Relaxed structures: Pd3Ga7 with Al on 7 of 14 Ga sites

The cell and atoms relaxed within their starting symmetry. The learned potential PET-MAD chose the sites of any additives.

The crystal (Al7Ga7Pd6), relaxed in r2SCAN:
{"group": "R3m", "cell": {"a": 12.337, "c": 7.576}, "sites": [["Al", "3a", 0, 0, 0.3248], ["Al", "18c", 0.0862, 0.4189, 0.1656], ["Ga", "3a", 0, 0, 0.6737], ["Ga", "9b", 0.1093, 0.2186, 0.891], ["Ga", "9b", 0.2198, 0.1099, 0.1101], ["Pd", "9b", 0.104, 0.552, 0.8967], ["Pd", "9b", 0.2177, 0.4353, 0.4381]]}
